Relaxed structures: Pnma GdGaO3(110) on R3m MoS2(0001)

1 cell of GdGaO3(110) on 6 of MoS2(0001), with [001] along [10-10]; the film is strained by +4.1% and +1.6% in the plane and −1.7% along its normal. The learned potential PET-MAD placed the film on the substrate, for up to three pairs of terminations. DFT then relaxed up to 6 Å on each side of the interface, with the rest of the substrate held and the rest of the film rigid, and the same atoms of each slab alone.

The interface (18 Ga, 18 Gd, 24 Mo, 54 O and 48 S atoms), relaxed in r2SCAN+rVV10:
162
Lattice="0 5.5037 0 -9.5327 0 0 0 0 57.6" pbc="T T F"
S -7.946 0.926 6.981
S -4.768 0.926 6.981
S -1.591 0.926 6.981
S -6.357 3.678 6.981
S -3.18 3.678 6.981
S -0.002 3.678 6.981
Mo -6.358 0.008 8.535
Mo -3.18 0.008 8.535
Mo -0.003 0.008 8.535
Mo -7.946 2.76 8.535
Mo -4.769 2.76 8.535
Mo -1.591 2.76 8.535
S -7.946 0.927 10.089
S -4.768 0.927 10.089
S -1.591 0.927 10.089
S -6.357 3.679 10.089
S -3.179 3.679 10.089
S -0.002 3.679 10.089
S -6.355 0 13.124
S -3.178 0 13.124
S 0 0 13.124
S -7.944 2.752 13.124
S -4.766 2.752 13.124
S -1.589 2.752 13.124
Mo -6.355 1.835 14.679
Mo -3.178 1.835 14.679
Mo 0 1.835 14.679
Mo -7.944 4.586 14.679
Mo -4.766 4.586 14.679
Mo -1.589 4.586 14.679
S -6.355 0 16.234
S -3.178 0 16.234
S 0 0 16.234
S -7.944 2.752 16.234
S -4.766 2.752 16.234
S -1.589 2.752 16.234
S -6.355 1.835 19.327
S -3.178 1.835 19.327
S 0 1.835 19.327
S -7.944 4.586 19.327
S -4.766 4.586 19.327
S -1.589 4.586 19.327
Mo -7.944 0.917 20.881
Mo -4.766 0.917 20.881
Mo -1.589 0.917 20.881
Mo -6.355 3.669 20.881
Mo -3.178 3.669 20.881
Mo 0 3.669 20.881
S -6.355 1.835 22.436
S -3.178 1.835 22.436
S 0 1.835 22.436
S -7.944 4.586 22.436
S -4.766 4.586 22.436
S -1.589 4.586 22.436
S -7.91 0.929 25.515
S -4.745 0.927 25.505
S -1.551 0.93 25.504
S -9.488 3.689 25.513
S -6.333 3.676 25.515
S -3.155 3.683 25.497
Mo -1.557 2.773 27.041
Mo -9.493 0.02 27.071
Mo -6.324 0.006 27.067
Mo -3.153 0.019 27.051
Mo -7.91 2.756 27.076
Mo -4.743 2.757 27.059
S -7.901 0.92 28.63
S -4.734 0.929 28.627
S -1.569 0.937 28.599
S -9.5 3.689 28.62
S -6.32 3.674 28.634
S -3.159 3.685 28.583
O -9.27 1.652 31.117
Gd -1.81 2.625 31.131
O -1.83 4.869 31.231
O -4.006 3.251 31.532
Ga -3.447 4.907 32.226
Ga -8.129 2.378 32.312
O -2.293 1.426 32.902
O -4.931 0.223 32.997
Gd -0.426 5.445 32.966
O -6.814 3.385 33.15
O -7.82 0.809 33.33
O -0.059 3.181 33.303
Gd -4.684 2.404 33.458
O -2.601 4.139 33.769
Ga -6.466 5.145 34.132
Ga -1.678 2.518 34.419
O -0.642 0.914 35.009
Gd -8.143 2.394 35.212
O -3.334 1.909 35.331
O -5.164 4.071 35.324
O -6.084 1.312 35.403
O -7.884 4.646 35.52
Gd -3.12 5.161 35.707
O -0.998 3.601 35.876
Ga -4.816 2.451 36.481
Ga -0.021 5.21 36.488
O -8.554 1.348 37.158
Gd -6.545 5.264 37.335
O -1.688 0.261 37.453
O -4.492 0.765 37.609
O -3.46 3.551 37.574
O -6.214 3.033 37.738
Gd -1.402 2.52 37.849
O -8.909 4.08 38.03
Ga -7.914 2.441 38.69
Ga -3.146 5.19 38.691
O -6.917 0.8 39.351
Gd -4.896 2.356 39.531
O -0.081 1.85 39.643
O -2.836 1.328 39.806
O -1.802 4.114 39.772
O -4.606 4.619 39.929
Gd -9.282 5.121 40.046
O -7.277 3.531 40.223
Ga -1.493 2.441 40.885
Ga -6.258 5.19 40.886
O -5.243 1.348 41.548
Gd -3.234 5.264 41.725
O -7.909 0.261 41.842
O -1.181 0.765 41.999
O -0.149 3.551 41.964
O -2.903 3.033 42.128
Gd -7.623 2.52 42.239
O -5.598 4.08 42.42
Ga -4.603 2.441 43.079
Ga -9.368 5.19 43.081
O -3.606 0.8 43.741
Gd -1.585 2.356 43.92
O -6.303 1.85 44.033
O -9.058 1.328 44.195
O -8.024 4.114 44.161
O -1.295 4.619 44.319
Gd -5.971 5.121 44.436
O -3.966 3.531 44.613
Ga -7.714 2.441 45.274
Ga -2.947 5.19 45.276
O -1.975 1.318 45.852
Gd -9.386 5.236 46.041
O -4.652 0.283 46.214
O -7.379 0.812 46.443
O -9.166 3.014 46.446
O -6.412 3.576 46.354
Gd -4.381 2.517 46.552
O -2.36 3.992 46.751
Ga -1.307 2.366 47.317
Ga -6.037 5.268 47.625
O -0.382 0.715 47.948
Gd -7.828 2.514 48.292
O -2.927 1.662 48.441
O -4.659 4.103 48.425
O -5.72 1.543 48.588
O -0.736 3.433 48.826
O -7.569 4.659 48.777
Gd -2.529 4.931 48.791
Ga -4.374 2.513 49.439
Ga -9.044 0.015 49.519
O -8.548 1.697 50.192
O -1.136 0.02 50.5
Gd -1.209 2.232 50.522
O -3.216 3.17 50.657

The strained slab of Pnma GdGaO3(110) alone (18 Ga, 18 Gd and 54 O atoms), relaxed in r2SCAN+rVV10:
90
Lattice="0 5.5037 0 -9.5327 0 0 0 0 33.6" pbc="T T F"
O -9.232 1.688 7.006
Gd -1.718 2.686 7.131
O -1.797 4.93 7.139
O -3.938 3.264 7.432
Ga -3.415 4.93 8.121
Ga -8.088 2.401 8.2
O -2.252 1.458 8.84
O -4.89 0.249 8.91
Gd -0.391 5.486 8.872
O -6.784 3.41 9.059
O -7.785 0.842 9.239
O -0.049 3.213 9.169
Gd -4.648 2.433 9.355
O -2.567 4.166 9.675
Ga -6.434 5.174 10.04
Ga -1.652 2.547 10.349
O -0.601 0.95 10.921
Gd -8.11 2.421 11.111
O -3.308 1.941 11.243
O -5.132 4.104 11.232
O -6.055 1.343 11.313
O -7.852 4.673 11.425
Gd -3.093 5.193 11.609
O -0.959 3.63 11.785
Ga -4.788 2.484 12.389
Ga -9.519 5.245 12.398
O -8.52 1.382 13.066
Gd -6.511 5.298 13.243
O -1.654 0.295 13.36
O -4.458 0.799 13.516
O -3.426 3.585 13.481
O -6.18 3.067 13.645
Gd -1.368 2.554 13.756
O -8.876 4.114 13.937
Ga -7.88 2.475 14.597
Ga -3.112 5.224 14.598
O -6.883 0.834 15.258
Gd -4.862 2.39 15.438
O -0.047 1.884 15.55
O -2.802 1.363 15.713
O -1.768 4.149 15.679
O -4.572 4.653 15.836
Gd -9.248 5.155 15.953
O -7.243 3.566 16.13
Ga -1.459 2.475 16.792
Ga -6.224 5.224 16.793
O -5.209 1.382 17.456
Gd -3.2 5.298 17.632
O -7.876 0.295 17.75
O -1.147 0.799 17.906
O -0.115 3.585 17.871
O -2.869 3.067 18.035
Gd -7.589 2.554 18.146
O -5.564 4.114 18.327
Ga -4.569 2.475 18.987
Ga -9.334 5.224 18.988
O -3.572 0.834 19.648
Gd -1.551 2.39 19.828
O -6.269 1.884 19.94
O -9.024 1.363 20.103
O -7.99 4.149 20.069
O -1.262 4.653 20.226
Gd -5.937 5.155 20.343
O -3.932 3.566 20.52
Ga -7.681 2.475 21.182
Ga -2.913 5.224 21.183
O -1.942 1.352 21.759
Gd -9.352 5.27 21.949
O -4.618 0.317 22.121
O -6.379 3.61 22.262
O -7.345 0.846 22.351
O -9.132 3.048 22.353
Gd -4.347 2.551 22.46
O -2.326 4.026 22.659
Ga -1.273 2.4 23.224
Ga -6.003 5.302 23.533
O -0.348 0.75 23.855
Gd -7.795 2.548 24.199
O -2.893 1.696 24.348
O -4.625 4.138 24.332
O -5.686 1.577 24.495
O -0.703 3.467 24.733
O -7.535 4.693 24.685
Gd -2.495 4.965 24.698
Ga -4.34 2.547 25.346
Ga -9.01 0.049 25.426
O -8.514 1.731 26.099
O -1.103 0.054 26.407
Gd -1.175 2.266 26.43
O -3.182 3.204 26.565

The interface (18 Ga, 18 Gd, 24 Mo, 54 O and 48 S atoms), relaxed in r2SCAN+rVV10:
162
Lattice="0 5.5037 0 -9.5327 0 0 0 0 57.6" pbc="T T F"
S -7.946 0.926 6.889
S -4.768 0.926 6.889
S -1.591 0.926 6.889
S -6.357 3.678 6.889
S -3.18 3.678 6.889
S -0.002 3.678 6.889
Mo -6.358 0.008 8.443
Mo -3.18 0.008 8.443
Mo -0.003 0.008 8.443
Mo -7.946 2.76 8.443
Mo -4.769 2.76 8.443
Mo -1.591 2.76 8.443
S -7.946 0.927 9.997
S -4.768 0.927 9.997
S -1.591 0.927 9.997
S -6.357 3.679 9.997
S -3.179 3.679 9.997
S -0.002 3.679 9.997
S -6.355 0 13.032
S -3.178 0 13.032
S 0 0 13.032
S -7.944 2.752 13.032
S -4.766 2.752 13.032
S -1.589 2.752 13.032
Mo -6.355 1.835 14.586
Mo -3.178 1.835 14.586
Mo 0 1.835 14.586
Mo -7.944 4.586 14.586
Mo -4.766 4.586 14.586
Mo -1.589 4.586 14.586
S -6.355 0 16.142
S -3.178 0 16.142
S 0 0 16.142
S -7.944 2.752 16.142
S -4.766 2.752 16.142
S -1.589 2.752 16.142
S -6.355 1.835 19.235
S -3.178 1.835 19.235
S 0 1.835 19.235
S -7.944 4.586 19.235
S -4.766 4.586 19.235
S -1.589 4.586 19.235
Mo -7.944 0.917 20.789
Mo -4.766 0.917 20.789
Mo -1.589 0.917 20.789
Mo -6.355 3.669 20.789
Mo -3.178 3.669 20.789
Mo 0 3.669 20.789
S -6.355 1.835 22.344
S -3.178 1.835 22.344
S 0 1.835 22.344
S -7.944 4.586 22.344
S -4.766 4.586 22.344
S -1.589 4.586 22.344
S -7.947 0.908 25.372
S -4.764 0.913 25.374
S -1.576 0.906 25.37
S -9.527 3.658 25.377
S -6.362 3.666 25.363
S -3.165 3.661 25.359
Mo -7.94 2.74 26.928
Mo -1.585 2.74 26.925
Mo -4.762 2.769 26.912
Mo -9.527 5.49 26.929
Mo -6.367 5.492 26.922
Mo -3.159 5.487 26.914
S -4.758 0.923 28.43
S -7.946 0.905 28.49
S -1.581 0.902 28.483
S -9.53 3.654 28.491
S -6.359 3.667 28.474
S -3.165 3.66 28.474
O -4.705 4.489 30.923
O -6.383 2.004 31.22
Gd -4.375 1.083 31.295
O -2.299 2.333 31.377
Ga -5.882 3.649 31.988
Ga -1.276 1.159 32.299
O -9.526 5.378 32.516
Gd -7.633 1.219 32.92
O -2.873 0.415 33.038
O -5.638 0.12 33.245
O -4.617 2.787 33.22
O -7.398 3.526 33.201
Gd -2.572 3.711 33.229
O -0.464 2.418 33.525
Ga -9.047 4.068 34.154
Ga -4.298 1.139 34.274
O -8.061 0.118 34.91
Gd -6.031 4.058 35.053
O -1.183 4.572 35.072
O -2.909 2.311 35.255
O -3.97 5.083 35.413
O -5.735 1.795 35.476
Gd -0.83 1.323 35.589
O -8.364 2.875 35.712
Ga -7.363 1.238 36.422
Ga -2.611 3.997 36.362
O -6.354 5.088 37.066
Gd -4.345 1.172 37.242
O -9.021 0.671 37.36
O -2.292 0.167 37.516
O -1.26 2.885 37.481
O -4.014 3.403 37.645
Gd -8.735 3.916 37.756
O -6.71 2.356 37.937
Ga -0.947 1.246 38.598
Ga -5.714 3.995 38.597
O -4.717 0.132 39.258
Gd -2.696 4.08 39.438
O -7.414 4.586 39.55
O -9.135 2.321 39.679
O -0.636 5.107 39.713
O -2.407 1.817 39.836
Gd -7.082 1.315 39.953
O -5.077 2.905 40.13
Ga -4.059 1.246 40.793
Ga -8.826 3.995 40.792
O -3.043 5.088 41.455
Gd -1.034 1.172 41.632
O -5.71 0.671 41.749
O -8.514 0.167 41.906
O -7.482 2.885 41.871
O -0.703 3.403 42.035
Gd -5.424 3.916 42.146
O -3.399 2.356 42.327
Ga -7.168 1.246 42.988
Ga -2.403 3.995 42.986
O -1.406 0.132 43.648
Gd -8.918 4.08 43.827
O -4.103 4.586 43.94
O -5.824 2.321 44.068
O -6.858 5.107 44.103
O -8.629 1.817 44.226
Gd -3.771 1.315 44.343
O -1.766 2.905 44.52
Ga -0.748 1.246 45.183
Ga -5.515 3.995 45.181
O -9.265 5.086 45.842
Gd -7.299 1.165 45.966
O -2.409 0.645 46.063
O -4.123 2.915 46.131
O -5.227 0.213 46.332
O -6.921 3.402 46.503
Gd -2.091 3.921 46.541
O -0.054 2.339 46.686
Ga -3.811 1.352 47.282
Ga -8.592 3.926 47.425
O -7.638 0.118 48.02
O -2.457 2.324 48.295
Gd -5.559 4.35 48.306
O -0.72 4.503 48.352
O -3.504 5.181 48.369
O -5.18 2.187 48.566
Gd -0.459 1.283 48.664
O -8.116 2.654 49.042
Ga -6.794 1.398 49.229
Ga -2.198 4.407 49.627
O -5.768 0.219 50.147
Gd -3.665 1.499 50.215
O -1.703 0.556 50.345
O -3.185 3.457 50.768

The strained slab of Pnma GdGaO3(110) alone (18 Ga, 18 Gd and 54 O atoms), relaxed in r2SCAN+rVV10:
90
Lattice="0 5.5037 0 -9.5327 0 0 0 0 33.6" pbc="T T F"
O -4.787 4.513 6.853
O -6.389 1.984 7.218
Gd -4.397 1.058 7.293
O -2.304 2.296 7.38
Ga -5.889 3.635 7.958
Ga -1.284 1.141 8.324
O -9.527 5.367 8.549
Gd -7.625 1.223 8.936
O -2.89 0.387 9.032
O -5.624 0.135 9.247
O -4.612 2.794 9.205
O -7.389 3.529 9.201
Gd -2.558 3.691 9.242
O -0.46 2.411 9.535
Ga -9.039 4.07 10.16
Ga -4.292 1.14 10.277
O -8.044 0.114 10.923
Gd -6.02 4.062 11.05
O -1.176 4.571 11.083
O -2.9 2.308 11.255
O -3.96 5.083 11.423
O -5.722 1.801 11.481
Gd -0.814 1.324 11.603
O -8.354 2.872 11.715
Ga -7.346 1.238 12.432
Ga -2.6 4.002 12.371
O -6.338 5.089 13.073
Gd -4.329 1.173 13.25
O -9.005 0.673 13.367
O -2.276 0.169 13.524
O -1.244 2.886 13.489
O -3.998 3.405 13.653
Gd -8.719 3.917 13.764
O -6.694 2.357 13.945
Ga -0.93 1.247 14.606
Ga -5.698 3.996 14.604
O -4.701 0.134 15.266
Gd -2.68 4.082 15.445
O -7.398 4.587 15.558
O -9.119 2.323 15.687
O -0.62 5.109 15.721
O -2.391 1.819 15.844
Gd -7.066 1.317 15.961
O -5.061 2.906 16.138
Ga -4.042 1.248 16.801
Ga -8.81 3.997 16.799
O -3.027 5.089 17.463
Gd -1.018 1.173 17.64
O -5.694 0.673 17.757
O -8.498 0.169 17.914
O -7.466 2.886 17.878
O -0.687 3.405 18.043
Gd -5.407 3.917 18.154
O -3.383 2.357 18.334
Ga -7.152 1.247 18.996
Ga -2.387 3.996 18.994
O -1.39 0.134 19.656
Gd -8.902 4.082 19.835
O -4.087 4.587 19.948
O -5.808 2.323 20.076
O -6.842 5.109 20.11
O -8.612 1.819 20.234
Gd -3.755 1.317 20.351
O -1.75 2.906 20.527
Ga -0.731 1.248 21.19
Ga -5.499 3.997 21.189
O -9.249 5.088 21.85
Gd -7.283 1.167 21.974
O -2.393 0.646 22.071
O -4.106 2.917 22.139
O -5.211 0.215 22.34
O -6.905 3.404 22.511
Gd -2.075 3.922 22.549
O -0.038 2.341 22.694
Ga -3.794 1.354 23.29
Ga -8.576 3.927 23.433
O -7.622 0.12 24.028
O -2.441 2.326 24.303
Gd -5.542 4.351 24.314
O -0.704 4.505 24.36
O -3.487 5.183 24.377
O -5.164 2.189 24.574
Gd -0.443 1.285 24.672
O -8.1 2.656 25.05
Ga -6.778 1.4 25.237
Ga -2.182 4.409 25.635
O -5.752 0.221 26.154
Gd -3.648 1.501 26.223
O -1.687 0.557 26.353
O -3.168 3.458 26.776
